Relaxed crystal structures

CuS (P63/mmc), no spin, relaxed in r2SCAN+rVV10:
{"group": "P6_3/mmc", "cell": {"a": 3.756, "c": 16.256}, "sites": [["Cu", "2d", "2/3", "1/3", 0.25], ["Cu", "4f", "1/3", "2/3", 0.1072], ["S", "2c", "1/3", "2/3", 0.25], ["S", "4e", 0, 0, 0.0646]]}
